Relaxed point defects in HgZn3Se4 (Pmn21)

Each is one defect in a periodic cell, named by the atoms that it adds and removes. Nearby atoms may have rearranged, and its site needn't be the most stable one. Unless it was free, the lattice is the bulk crystal's, which may come from another functional.

Hg in place of one Se atom (Hg7Se23Zn18, charge +1, atomic moments summing to 0.6 μB), relaxed in r2SCAN+rVV10:
48
Lattice="0 7.0309 -6.6899 8.1273 0 -6.6899 -8.1273 -7.0309 -6.6899" pbc="T T T"
Hg 0.169 1.128 -17.145
Zn 0.056 -1.608 -16.588
Zn 2.402 2.547 -16.554
Se 0.022 -1.36 -14.223
Se 2.194 2.43 -14.191
Se -4.096 -1.114 -14.009
Zn 6.106 4.657 -13.465
Zn 2.092 -2.436 -13.417
Zn -2.077 -2.346 -13.418
Zn -4.125 1.25 -13.443
Hg 0.018 1.168 -13.368
Zn 4.097 1.169 -13.349
Hg -0.266 -5.872 -13.208
Se -4.118 -5.767 -10.987
Se -6.134 -2.444 -10.973
Se 1.916 -2.42 -10.963
Se -1.896 -2.337 -10.976
Se -3.983 1.366 -10.985
Se 6.207 4.692 -11
Se 4.069 1.332 -10.933
Se 1.92 4.64 -10.931
Se 0.023 1.102 -10.736
Zn 2.025 2.368 -10.07
Zn 6.083 2.414 -10.11
Zn -6.114 -4.711 -10.024
Zn -2.421 -4.433 -10.019
Zn 0.04 -1.217 -9.988
Hg 4.09 -1.154 -10.019
Hg -4.068 -1.074 -9.977
Zn -1.945 2.376 -10.046
Hg 4.057 5.824 -9.928
Se 5.865 2.489 -7.689
Se -6.082 -4.685 -7.594
Se -2.149 -4.66 -7.645
Se 0.024 -1.354 -7.577
Se -2.166 2.377 -7.619
Se 2.089 2.384 -7.631
Se -0.008 5.7 -7.611
Se -4.042 -1.166 -7.355
Se 4.082 -1.122 -7.376
Zn 4.03 1.236 -6.756
Zn 1.999 4.648 -6.754
Zn -2.001 -2.385 -6.717
Zn 2.077 -2.303 -6.662
Hg -0.036 1.149 -6.646
Se -1.895 -2.406 -4.278
Se -0.029 1.149 -4.015
Zn -0.001 -1.194 -3.346

Hg in place of one Se atom (Hg7Se23Zn18, charge -1, atomic moments summing to 0.6 μB), relaxed in r2SCAN+rVV10:
48
Lattice="0 7.0309 -6.6899 8.1273 0 -6.6899 -8.1273 -7.0309 -6.6899" pbc="T T T"
Se 0.117 1.165 -17.33
Zn -0.08 -1.228 -16.86
Zn 2.349 2.584 -16.67
Se -0.006 -1.265 -14.428
Se 2.172 2.451 -14.238
Zn 2.093 -2.457 -14
Se -4.015 -1.165 -14.035
Zn -1.957 -2.368 -13.378
Zn -4.033 1.202 -13.409
Zn 6.075 4.632 -13.421
Hg -0.02 -5.888 -13.286
Hg 0.019 1.197 -13.33
Zn 4.043 1.22 -13.28
Hg 0.984 -2.989 -11.763
Se -3.958 -5.641 -10.986
Se -6.252 -2.429 -11.007
Se -3.998 1.315 -10.97
Se 6.137 4.574 -10.976
Se -1.782 -2.293 -10.907
Se 4.041 1.119 -10.869
Se 1.893 4.683 -10.878
Se 0.009 1.263 -10.697
Zn -6.099 -4.738 -10.238
Zn -1.935 -4.601 -10.071
Zn 6.027 2.284 -10.101
Zn 2.136 2.39 -10.1
Zn -2.032 2.511 -10.092
Hg 2.936 -1.645 -9.964
Hg -4.061 -1.209 -10.038
Hg 4.063 5.951 -10.004
Zn 0.25 -1.038 -9.91
Se -5.958 -4.816 -7.811
Se -2.134 -4.615 -7.612
Se -2.18 2.358 -7.617
Se 2.172 2.369 -7.627
Se 6.018 2.417 -7.626
Se -0.005 5.678 -7.594
Se 0.006 -1.399 -7.503
Se -4.047 -1.148 -7.359
Se 4.115 -1.128 -7.382
Zn 2.049 4.641 -6.763
Hg -0.017 1.145 -6.714
Zn 4.115 1.186 -6.733
Zn -2.038 -2.396 -6.563
Zn 2.136 -2.29 -6.605
Se -2.197 -2.237 -4.166
Se -0.031 1.101 -4.065
Zn -0.144 -1.253 -3.368

Hg in place of one Se atom (Hg7Se23Zn18, charge -3, atomic moments summing to 0.6 μB), relaxed in r2SCAN+rVV10:
48
Lattice="0 7.0309 -6.6899 8.1273 0 -6.6899 -8.1273 -7.0309 -6.6899" pbc="T T T"
Zn -0.05 -1.276 -16.703
Zn 2.318 2.641 -16.588
Se 0.085 1.125 -16.395
Se 0.066 -1.525 -14.24
Se 2.332 2.676 -14.168
Se -3.991 -1.148 -14.011
Zn 2.185 -2.636 -13.9
Hg 0.025 1.26 -13.62
Zn 6.1 4.659 -13.524
Zn -2 -2.494 -13.385
Zn -4.149 1.239 -13.377
Zn 4.088 1.302 -13.312
Hg -0.136 -6.117 -12.724
Hg 0.785 -3.468 -11.786
Se -6.285 -2.426 -11.06
Se 6.184 4.659 -11.051
Se -3.918 -5.649 -11.045
Se -1.834 -2.337 -10.904
Se 0.02 1.228 -10.886
Se 4.064 1.169 -10.923
Se -4.051 1.361 -10.934
Se 1.919 4.719 -10.903
Zn -6.027 -4.713 -10.245
Zn 2.102 2.379 -10.176
Zn 6.008 2.387 -10.16
Zn -1.985 2.498 -10.196
Hg 2.905 -1.615 -10.133
Zn 0.266 -1.115 -10.081
Hg -4.1 -1.2 -10.044
Hg 4.108 5.957 -9.974
Zn -1.998 -4.598 -9.928
Se -6.053 -4.925 -7.856
Se 6.057 2.408 -7.763
Se -2.124 2.356 -7.7
Se 2.207 2.358 -7.693
Se 0.017 5.603 -7.715
Se 0.025 -1.369 -7.6
Se -2.334 -4.45 -7.501
Se 4.161 -1.056 -7.48
Se -4.115 -1.083 -7.338
Hg 0.029 1.165 -6.751
Zn 4.215 1.242 -6.828
Zn 2.037 4.635 -6.834
Zn -2.049 -2.243 -6.577
Zn 2.197 -2.112 -6.603
Se -2.18 -2.208 -4.187
Se -0.014 1.147 -4.122
Zn -0.127 -1.213 -3.417

Zn in place of one Se atom (Hg6Se23Zn19, charge +2), relaxed in r2SCAN+rVV10:
48
Lattice="0 7.0309 -6.6899 8.1273 0 -6.6899 -8.1273 -7.0309 -6.6899" pbc="T T T"
Zn 0.012 -1.499 -16.677
Zn 2.308 2.53 -16.7
Zn 0.016 1.188 -16.546
Se 0.016 -1.321 -14.28
Se 2.166 2.393 -14.301
Se -4.06 -1.143 -14.033
Hg -0.023 -5.889 -13.878
Zn 2.072 -2.353 -13.42
Zn -2.036 -2.338 -13.392
Zn -4.037 1.188 -13.415
Zn 4.086 1.178 -13.369
Zn 6.063 4.654 -13.433
Hg 0.062 1.161 -13.252
Se -4.116 -5.774 -10.982
Se -6.153 -2.406 -10.96
Se 1.873 -2.39 -10.988
Se -1.923 -2.339 -10.964
Se -4.001 1.357 -10.986
Se 1.895 4.612 -10.968
Se 6.172 4.672 -10.983
Se 4.052 1.343 -10.944
Se -0.001 1.112 -10.672
Zn -6.109 -4.684 -10.086
Zn 2.023 2.369 -10.05
Zn 6.062 2.4 -10.087
Zn -2.424 -4.438 -10.011
Zn -0.004 -1.221 -9.98
Hg -4.083 -1.068 -9.955
Hg 4.056 -1.146 -10.05
Zn -1.985 2.392 -10.027
Hg 4.003 5.815 -9.953
Se -2.096 -4.672 -7.638
Se -5.929 -4.62 -7.616
Se 0.023 -1.354 -7.575
Se -2.162 2.383 -7.602
Se 2.126 2.394 -7.615
Se 5.915 2.444 -7.603
Se 0.01 5.634 -7.594
Se 4.069 -1.146 -7.405
Se -4.025 -1.164 -7.347
Zn -1.988 -2.384 -6.699
Zn 2.07 -2.344 -6.707
Hg -0.018 1.15 -6.669
Zn 4.028 1.183 -6.737
Zn 2.066 4.643 -6.712
Se -1.926 -2.405 -4.269
Se -0.03 1.145 -4.009
Zn -0.014 -1.221 -3.377

Zn in place of one Se atom (Hg6Se23Zn19, charge +4), loosely relaxed in r2SCAN+rVV10:
48
Lattice="0 7.0309 -6.6899 8.1273 0 -6.6899 -8.1273 -7.0309 -6.6899" pbc="T T T"
Se -0.002 1.096 -17.509
Zn 0.032 -1.282 -16.858
Zn 2.054 1.872 -16.537
Se 0.037 -1.163 -14.409
Se 2.141 2.429 -14.261
Se -4.058 -1.049 -14.058
Zn 2.156 -2.181 -14.04
Zn -2.004 -2.145 -13.5
Zn -4.118 1.263 -13.351
Zn 6.086 4.561 -13.359
Hg -0.058 1.296 -13.319
Zn 4.047 1.258 -13.343
Zn 0.164 -4.084 -12.469
Se -1.284 -2.598 -11.173
Se 1.995 4.63 -10.995
Se -6.12 -2.456 -10.931
Se -3.997 1.441 -10.938
Se 4.021 1.399 -10.93
Se 6.204 4.653 -10.948
Se -4.079 -5.598 -10.818
Se 0.006 1.243 -10.708
Zn 6.07 2.413 -10.087
Zn -6.182 -4.701 -9.966
Zn -2.001 -4.681 -9.976
Hg -4.259 -0.951 -9.959
Zn 2.031 2.428 -9.986
Zn -1.979 2.453 -9.952
Hg 4.068 5.939 -10.042
Zn -0.238 -0.917 -9.831
Hg 4.496 -0.842 -9.808
Se 0.083 5.378 -7.656
Se -2.221 -4.602 -7.59
Se -2.155 2.344 -7.564
Se 2.129 2.378 -7.57
Se 5.851 2.529 -7.587
Se 0.067 -1.299 -7.532
Se -6.155 -4.557 -7.386
Se -3.904 -1.074 -7.359
Se 4.15 -1.078 -7.282
Hg 7.539 0.67 -7.203
Zn -1.928 -2.393 -6.71
Zn 2.129 -2.31 -6.739
Zn 2.212 4.617 -6.678
Hg -0.007 1.203 -6.556
Zn 3.985 1.252 -6.548
Se -1.925 -2.386 -4.28
Se -0.037 1.112 -3.921
Zn 0.066 -1.281 -3.434

Zn in place of one Se atom (Hg6Se23Zn19, charge -2), relaxed in r2SCAN+rVV10:
48
Lattice="0 7.0309 -6.6899 8.1273 0 -6.6899 -8.1273 -7.0309 -6.6899" pbc="T T T"
Se 0.145 1.193 -17.383
Zn 2.46 2.657 -16.928
Zn -0.052 -1.181 -16.833
Se 0.025 -1.312 -14.418
Se 2.171 2.433 -14.356
Se -4.013 -1.206 -14.053
Zn 2.017 -2.595 -13.596
Zn -1.932 -2.379 -13.414
Zn -4.01 1.161 -13.4
Hg 0.067 1.161 -13.375
Zn 6.051 4.619 -13.418
Hg -0.017 -5.908 -13.306
Zn 3.987 1.182 -13.319
Zn 1.071 -2.681 -11.436
Se -3.955 -5.604 -10.988
Se -6.276 -2.447 -11.015
Se -1.57 -2.31 -10.966
Se -3.93 1.163 -10.968
Se 6.153 4.606 -10.975
Se 4.03 1.146 -10.894
Se 1.884 4.708 -10.906
Se -0.021 1.387 -10.728
Zn -6.111 -4.726 -10.201
Zn -1.897 -4.592 -10.084
Zn 6.012 2.306 -10.126
Zn 2.132 2.419 -10.113
Zn -2.09 2.533 -10.103
Hg -3.953 -1.407 -10.041
Hg 4.057 5.973 -10.028
Hg 2.911 -1.657 -9.886
Zn 0.363 -0.852 -9.893
Se -5.956 -4.853 -7.782
Se -2.13 -4.627 -7.623
Se -2.214 2.347 -7.62
Se 2.156 2.357 -7.635
Se 6.01 2.395 -7.645
Se -0.026 5.646 -7.615
Se -0.061 -1.376 -7.503
Se -4.16 -1.204 -7.361
Se 4.077 -1.14 -7.361
Zn 2.033 4.627 -6.756
Zn 2.065 -2.345 -6.652
Hg -0.042 1.148 -6.701
Zn 4.103 1.188 -6.736
Zn -2.123 -2.38 -6.582
Se -2.241 -2.219 -4.173
Se -0.041 1.105 -4.054
Zn -0.175 -1.262 -3.392

Zn in place of one Se atom (Hg6Se23Zn19, charge -4), relaxed in r2SCAN+rVV10:
48
Lattice="0 7.0309 -6.6899 8.1273 0 -6.6899 -8.1273 -7.0309 -6.6899" pbc="T T T"
Se -0.025 1.112 -17.46
Zn 2.072 2.307 -16.867
Zn -0.051 -1.232 -16.643
Se 2.402 2.433 -14.508
Se -0.062 -1.07 -14.253
Se -4.098 -1.233 -13.939
Zn 1.841 -2.34 -13.571
Zn 4.192 1.228 -13.51
Hg -0.115 -5.916 -13.426
Zn -1.939 -2.289 -13.403
Zn -4.132 1.121 -13.393
Zn 6.17 4.511 -13.416
Hg 0.112 3.009 -12.941
Se 2.003 -2.482 -11.152
Se 1.881 4.636 -11.094
Se -4.106 -5.696 -10.982
Se -1.816 -2.397 -10.97
Se -3.978 1.285 -10.969
Se 4.001 1.412 -11.015
Se 6.147 4.699 -10.957
Se -6.236 -2.41 -10.899
Se 0.021 1.041 -10.815
Zn -2.083 -4.644 -10.085
Hg 4.09 -1.078 -10.093
Zn 1.908 2.42 -10.054
Zn 6.008 2.443 -10.071
Zn -6.129 -4.69 -10.034
Hg -3.97 -1.204 -10.024
Zn 0.242 -1.302 -9.938
Zn -1.916 2.28 -9.915
Hg 3.828 5.835 -9.897
Se -2.299 -4.859 -7.711
Zn -0.214 -1.757 -7.666
Se -6.04 -4.676 -7.589
Zn 2.131 -2.069 -7.62
Se 2.045 2.345 -7.621
Se 5.917 2.484 -7.602
Se 0.048 5.628 -7.597
Se -1.858 2.227 -7.485
Se -4.216 -1.161 -7.399
Se 4.318 -1.033 -7.418
Zn -2.247 -2.511 -6.818
Zn 3.995 1.293 -6.732
Zn 2.028 4.541 -6.667
Hg 0.331 0.281 -6.387
Se -2.001 -2.484 -4.222
Se -0.093 1.172 -3.754
Zn -0.025 -1.26 -3.395

Zn in place of one Se atom (Hg6Se23Zn19, charge +1, atomic moments summing to 0.6 μB), relaxed in r2SCAN+rVV10:
48
Lattice="0 7.0309 -6.6899 8.1273 0 -6.6899 -8.1273 -7.0309 -6.6899" pbc="T T T"
Zn 0.237 1.137 -17.232
Zn 0.059 -1.574 -16.616
Zn 2.317 2.483 -16.585
Se 0.018 -1.333 -14.253
Se 2.202 2.432 -14.204
Se -4.099 -1.125 -14.019
Zn -4.141 1.242 -13.459
Zn 6.112 4.667 -13.464
Zn -2.075 -2.352 -13.448
Zn 2.076 -2.446 -13.44
Zn 4.101 1.162 -13.356
Hg 0.044 1.179 -13.341
Hg -0.273 -5.885 -13.028
Se -4.125 -5.749 -10.985
Se -6.13 -2.438 -10.969
Se 1.919 -2.438 -10.976
Se -1.897 -2.342 -11
Se -3.992 1.376 -10.999
Se 6.203 4.692 -10.992
Se 4.077 1.335 -10.935
Se 1.912 4.643 -10.931
Se 0.019 1.104 -10.718
Zn 2.032 2.372 -10.074
Zn 6.101 2.406 -10.102
Zn -6.131 -4.709 -10.012
Zn -2.412 -4.43 -10.023
Zn 0.04 -1.231 -10.013
Hg 4.08 -1.159 -10.025
Hg -4.055 -1.062 -9.995
Zn -1.961 2.385 -10.046
Hg 4.045 5.839 -9.938
Se -2.141 -4.682 -7.657
Se 5.933 2.452 -7.667
Se -6.122 -4.71 -7.58
Se 0.024 -1.364 -7.595
Se -2.163 2.385 -7.617
Se 2.102 2.398 -7.634
Se -0.013 5.748 -7.596
Se -4.047 -1.178 -7.366
Se 4.082 -1.114 -7.376
Zn 4.047 1.252 -6.759
Zn 1.983 4.661 -6.753
Zn -2.003 -2.4 -6.734
Zn 2.079 -2.3 -6.666
Hg -0.026 1.141 -6.671
Se -1.898 -2.402 -4.288
Se -0.026 1.144 -4.035
Zn -0.01 -1.188 -3.341

Zn in place of one Se atom (Hg6Se23Zn19, charge +3, atomic moments summing to 0.6 μB), loosely relaxed in r2SCAN+rVV10:
48
Lattice="0 7.0309 -6.6899 8.1273 0 -6.6899 -8.1273 -7.0309 -6.6899" pbc="T T T"
Se 0.007 1.198 -17.486
Zn 0.019 -1.239 -16.822
Zn 2.137 1.869 -16.57
Se -0.004 -1.247 -14.369
Se 2.141 2.404 -14.28
Se -4.081 -1.113 -14.1
Zn 2.049 -2.328 -13.712
Hg -0.17 -6.066 -13.627
Zn -2.061 -2.279 -13.53
Zn -4.073 1.195 -13.394
Zn 4.056 1.206 -13.393
Zn 6.094 4.61 -13.4
Hg -0.04 1.223 -13.344
Zn 0.438 -3.596 -12.079
Se -6.164 -2.411 -10.974
Se -1.718 -2.439 -11.042
Se -3.969 1.304 -10.962
Se 4.046 1.416 -10.972
Se 1.943 4.637 -10.996
Se 6.214 4.67 -10.976
Se -4.053 -5.642 -10.909
Se 0.025 1.237 -10.724
Zn -6.128 -4.679 -10.081
Zn 6.108 2.419 -10.092
Hg 4.051 5.912 -10.059
Zn -2.054 -4.658 -9.977
Hg -4.068 -1.196 -9.991
Zn -2.008 2.418 -9.997
Zn 2.056 2.432 -9.999
Zn -0.361 -0.892 -9.82
Hg 4.465 -0.837 -9.838
Se -6.029 -4.68 -7.586
Se -2.184 -4.621 -7.581
Se -2.161 2.359 -7.592
Se 2.137 2.371 -7.589
Se 5.931 2.449 -7.62
Se 0.025 5.558 -7.637
Se 0.012 -1.33 -7.543
Se -4.033 -1.158 -7.334
Se 4.099 -1.106 -7.315
Zn -2.008 -2.384 -6.691
Zn 2.082 -2.337 -6.738
Zn 2.106 4.63 -6.727
Hg -0.009 1.193 -6.594
Zn 4.046 1.249 -6.64
Se -1.938 -2.396 -4.268
Se -0.02 1.122 -3.974
Zn 0.026 -1.245 -3.397

Zn in place of one Se atom (Hg6Se23Zn19, charge -1, atomic moments summing to 0.6 μB), relaxed in r2SCAN+rVV10:
48
Lattice="0 7.0309 -6.6899 8.1273 0 -6.6899 -8.1273 -7.0309 -6.6899" pbc="T T T"
Se 0.13 1.191 -17.408
Zn 0 -1.206 -16.863
Zn 2.28 2.511 -16.786
Se 0.024 -1.287 -14.44
Se 2.17 2.431 -14.305
Se -4.008 -1.184 -14.059
Zn 2 -2.556 -13.647
Hg -0.015 -5.909 -13.362
Zn -1.934 -2.36 -13.449
Zn -4.021 1.178 -13.419
Hg 0.031 1.169 -13.374
Zn 6.058 4.613 -13.426
Zn 4.014 1.169 -13.312
Zn 1.004 -2.789 -11.506
Se -3.951 -5.624 -10.994
Se -6.176 -2.415 -11.008
Se -1.585 -2.33 -10.976
Se -3.977 1.278 -10.981
Se 6.186 4.596 -10.983
Se 4.032 1.134 -10.894
Se 1.892 4.693 -10.896
Se -0.008 1.329 -10.727
Zn -6.085 -4.711 -10.2
Zn -1.918 -4.606 -10.077
Zn 6.021 2.298 -10.12
Zn 2.136 2.404 -10.105
Zn -2.062 2.535 -10.092
Hg -3.942 -1.253 -10.012
Hg 4.085 5.951 -10.038
Hg 2.839 -1.604 -9.928
Zn 0.238 -0.906 -9.831
Se -5.956 -4.825 -7.779
Se -2.131 -4.617 -7.626
Se -2.204 2.336 -7.621
Se 2.164 2.356 -7.633
Se 6.005 2.407 -7.642
Se -0.012 5.64 -7.607
Se -0.032 -1.388 -7.467
Se -4.136 -1.212 -7.363
Se 4.095 -1.146 -7.403
Zn 2.056 4.629 -6.764
Hg -0.029 1.168 -6.685
Zn 4.107 1.176 -6.741
Zn -2.103 -2.391 -6.569
Zn 2.112 -2.329 -6.632
Se -2.237 -2.216 -4.165
Se -0.021 1.117 -4.048
Zn -0.158 -1.25 -3.379

Zn in place of one Se atom (Hg6Se23Zn19, charge -3, atomic moments summing to 0.6 μB), loosely relaxed in r2SCAN+rVV10:
48
Lattice="0 7.0309 -6.6899 8.1273 0 -6.6899 -8.1273 -7.0309 -6.6899" pbc="T T T"
Se -0.019 1.108 -17.463
Zn 2.098 2.258 -16.943
Zn -0.001 -1.221 -16.617
Se 2.274 2.224 -14.545
Se -0.005 -1.078 -14.224
Se -4.08 -1.268 -13.984
Zn 1.923 -2.328 -13.551
Zn 4.131 1.214 -13.45
Hg -0.134 -5.896 -13.411
Zn -1.897 -2.301 -13.404
Zn -4.159 1.094 -13.449
Zn 6.146 4.653 -13.39
Hg 0.117 2.971 -12.918
Se 2.092 -2.482 -11.117
Se 1.912 4.65 -11.066
Se -4.072 -5.678 -10.971
Se -3.949 1.262 -11.017
Se 3.999 1.45 -10.981
Se -6.193 -2.391 -10.898
Se -1.727 -2.382 -10.935
Se 6.21 4.688 -10.94
Se 0.049 1.057 -10.787
Zn -2.048 -4.631 -10.073
Zn 6.062 2.418 -10.069
Zn -6.11 -4.676 -10.047
Hg -3.924 -1.214 -10.034
Hg 4.142 -1.002 -10.039
Zn -1.921 2.29 -10.001
Zn 1.906 2.458 -9.969
Hg 3.919 5.848 -9.955
Zn 0.335 -1.293 -9.901
Zn 2.189 -2.352 -7.845
Se -2.298 -4.842 -7.699
Se -6.062 -4.67 -7.6
Zn -0.091 -1.783 -7.556
Se -2.073 2.41 -7.571
Se 5.895 2.466 -7.61
Se 0.053 5.656 -7.589
Se 1.923 2.279 -7.54
Se -4.105 -1.169 -7.388
Se 4.185 -1.053 -7.367
Zn -2.222 -2.567 -6.677
Zn 3.942 1.309 -6.724
Zn 2.03 4.521 -6.67
Hg -0.374 0.437 -6.562
Se -1.973 -2.429 -4.183
Se -0.047 1.167 -3.884
Zn 0.036 -1.231 -3.366

Se in place of one Zn atom (Hg12Se49Zn35, charge +2), relaxed in r2SCAN+rVV10:
96
Lattice="8.1273 7.0309 -6.6899 -8.1273 7.0309 -6.6899 0 14.0618 6.6899" pbc="T T T"
Se -1.922 11.655 -10.968
Se 1.931 11.653 -10.965
Se 0.001 15.159 -10.733
Se 0.003 19.871 -10.055
Zn 0.005 12.806 -10.046
Se -5.997 9.424 -7.625
Se -2.145 9.435 -7.62
Se 2.138 9.431 -7.617
Se 5.989 9.426 -7.629
Se 0.004 12.718 -7.613
Se -2.126 16.446 -7.612
Se 2.117 16.446 -7.611
Se 0 19.799 -7.497
Se -4.06 12.933 -7.367
Se 4.064 12.933 -7.369
Zn -6.084 11.692 -6.807
Zn 6.089 11.694 -6.81
Hg -0.009 8.178 -6.676
Zn -4.064 8.257 -6.721
Zn 4.058 8.255 -6.72
Zn -2.031 11.692 -6.734
Zn 2.04 11.689 -6.735
Zn -4.071 15.278 -6.722
Zn 4.06 15.279 -6.724
Zn -2.103 18.686 -6.704
Zn 2.109 18.684 -6.703
Hg -0.008 15.172 -6.624
Hg -0.006 22.469 -6.584
Se -1.919 4.641 -4.284
Se 1.929 4.639 -4.283
Se -4.067 8.381 -4.276
Se 4.069 8.38 -4.274
Se -6.091 11.603 -4.291
Se 1.925 11.645 -4.291
Se 6.097 11.601 -4.293
Se -1.91 11.65 -4.291
Se -4.054 15.419 -4.282
Se 4.061 15.421 -4.284
Se -1.921 18.699 -4.283
Se 1.933 18.698 -4.281
Se -4.072 22.444 -4.261
Se 4.073 22.444 -4.26
Se 0.001 8.17 -4.026
Se 0.006 15.194 -4.004
Se -0.001 22.225 -3.995
Zn 0.006 5.815 -3.397
Zn -2.024 9.392 -3.381
Zn 2.026 9.387 -3.375
Zn 0.012 12.838 -3.37
Zn -2.008 16.44 -3.368
Zn 2.02 16.44 -3.362
Zn 6.038 16.494 -3.359
Zn 0.006 19.861 -3.353
Zn -2.043 23.466 -3.363
Zn 2.041 23.462 -3.359
Hg -4.061 5.881 -3.336
Hg 4.07 5.88 -3.332
Zn -6.117 9.292 -3.338
Zn 6.117 9.291 -3.339
Hg -3.91 13.002 -3.266
Hg 3.919 13.006 -3.266
Zn -6.028 16.488 -3.348
Hg -4.053 19.977 -3.303
Hg 4.07 19.974 -3.305
Se 0.003 5.696 -0.932
Se -2.169 9.46 -0.94
Se 2.16 9.458 -0.936
Se 0.003 12.736 -0.932
Se -5.961 16.477 -0.928
Se -2.138 16.472 -0.936
Se 2.134 16.47 -0.93
Se 5.958 16.478 -0.935
Se 0.005 19.756 -0.925
Se -4.051 12.941 -0.657
Se 4.055 12.941 -0.657
Se -4.055 19.967 -0.672
Se 4.065 19.967 -0.673
Hg -0.009 8.207 -0.148
Hg -0.009 1.126 -0.004
Zn -2.011 11.712 -0.025
Zn 2.016 11.711 -0.023
Hg -0.007 15.22 0.033
Zn -4.042 15.299 0.003
Zn 4.04 15.3 0.002
Zn -2.028 18.734 -0.035
Zn 2.04 18.734 -0.035
Zn -6.078 18.751 -0.022
Zn 6.09 18.751 -0.025
Se -1.912 11.688 2.411
Se 1.934 11.68 2.413
Se 0.004 8.324 2.572
Se 0.002 15.203 2.667
Zn 0.017 12.86 3.328
Zn -2.016 16.443 3.3
Zn 2.017 16.442 3.307
Se 0.006 12.708 5.763

Se in place of one Hg atom (Hg11Se49Zn36, charge +2), relaxed in r2SCAN+rVV10:
96
Lattice="8.1273 7.0309 -6.6899 -8.1273 7.0309 -6.6899 0 14.0618 6.6899" pbc="T T T"
Se -1.936 11.665 -10.959
Se 1.951 11.665 -10.961
Se -0.001 15.2 -10.792
Zn 0.01 12.777 -10.063
Zn 0.018 19.891 -10.05
Se -5.986 9.413 -7.607
Se 6.002 9.405 -7.597
Se -2.161 9.457 -7.632
Se 2.171 9.456 -7.63
Se 0.009 12.75 -7.638
Se -2.127 16.448 -7.649
Se 2.121 16.445 -7.647
Se 0.007 19.751 -7.619
Se -4.066 12.915 -7.365
Se 4.085 12.914 -7.367
Zn -3.994 8.203 -6.668
Hg 0.002 8.189 -6.683
Zn 3.997 8.197 -6.664
Zn -2.019 11.714 -6.718
Zn 2.04 11.715 -6.72
Zn -6.114 11.772 -6.683
Zn 6.131 11.772 -6.676
Zn -4.074 15.286 -6.729
Zn 4.07 15.287 -6.732
Zn -2.027 18.723 -6.737
Zn 2.043 18.721 -6.739
Hg -0.009 22.211 -6.65
Hg -0.007 15.222 -6.614
Se -1.917 4.635 -4.267
Se 1.932 4.633 -4.268
Se -4.039 8.372 -4.258
Se 4.041 8.37 -4.255
Se -6.182 11.686 -4.265
Se -1.914 11.678 -4.285
Se 1.933 11.674 -4.287
Se 6.203 11.692 -4.259
Se -4.067 15.417 -4.288
Se 4.068 15.418 -4.292
Se -1.905 18.691 -4.296
Se 1.924 18.683 -4.297
Se -4.053 22.435 -4.267
Se 4.066 22.434 -4.264
Se 0.001 8.176 -4.037
Se 0.001 15.203 -4
Se 0.009 22.229 -4.013
Zn 0.011 5.827 -3.383
Zn -6.035 9.448 -3.382
Zn -2.001 9.428 -3.372
Zn 2.002 9.425 -3.368
Zn 6.034 9.452 -3.384
Zn 0.014 12.843 -3.367
Zn -6.097 16.43 -3.379
Zn -2.036 16.44 -3.384
Zn 2.038 16.434 -3.375
Zn 6.099 16.432 -3.39
Hg -4.029 19.94 -3.355
Zn 0.015 19.868 -3.375
Hg 4.042 19.939 -3.358
Zn -2.013 23.452 -3.384
Zn 2.03 23.455 -3.38
Hg -4.042 5.896 -3.306
Hg 4.057 5.893 -3.303
Hg -4.019 12.956 -3.297
Hg 4.035 12.956 -3.299
Se 0.007 5.719 -0.939
Se -2.145 9.456 -0.936
Se 2.142 9.455 -0.932
Se 0.007 12.717 -0.925
Se -6.022 16.496 -0.932
Se -2.154 16.478 -0.941
Se 2.15 16.472 -0.935
Se 6.018 16.499 -0.939
Se 0.004 19.765 -0.931
Se -4.067 12.948 -0.665
Se 4.079 12.945 -0.666
Se -4.037 19.959 -0.7
Se 4.043 19.956 -0.7
Hg -0.008 15.208 -0.06
Se 0.004 1.167 -0.023
Hg -0.006 8.227 0.034
Zn -2.033 11.717 -0.025
Zn 2.048 11.716 -0.023
Zn -4.08 15.31 -0.028
Zn 4.078 15.308 -0.031
Zn -6.014 18.728 0
Zn -2.013 18.725 -0.029
Zn 2.02 18.721 -0.029
Zn 6.019 18.726 0.005
Se -1.923 11.673 2.426
Se 1.935 11.671 2.43
Se 0.004 15.205 2.625
Se 0.002 8.173 2.669
Zn -2.013 16.42 3.241
Zn 2.023 16.418 3.24
Zn 0.007 12.867 3.251
Se 0 12.789 5.785
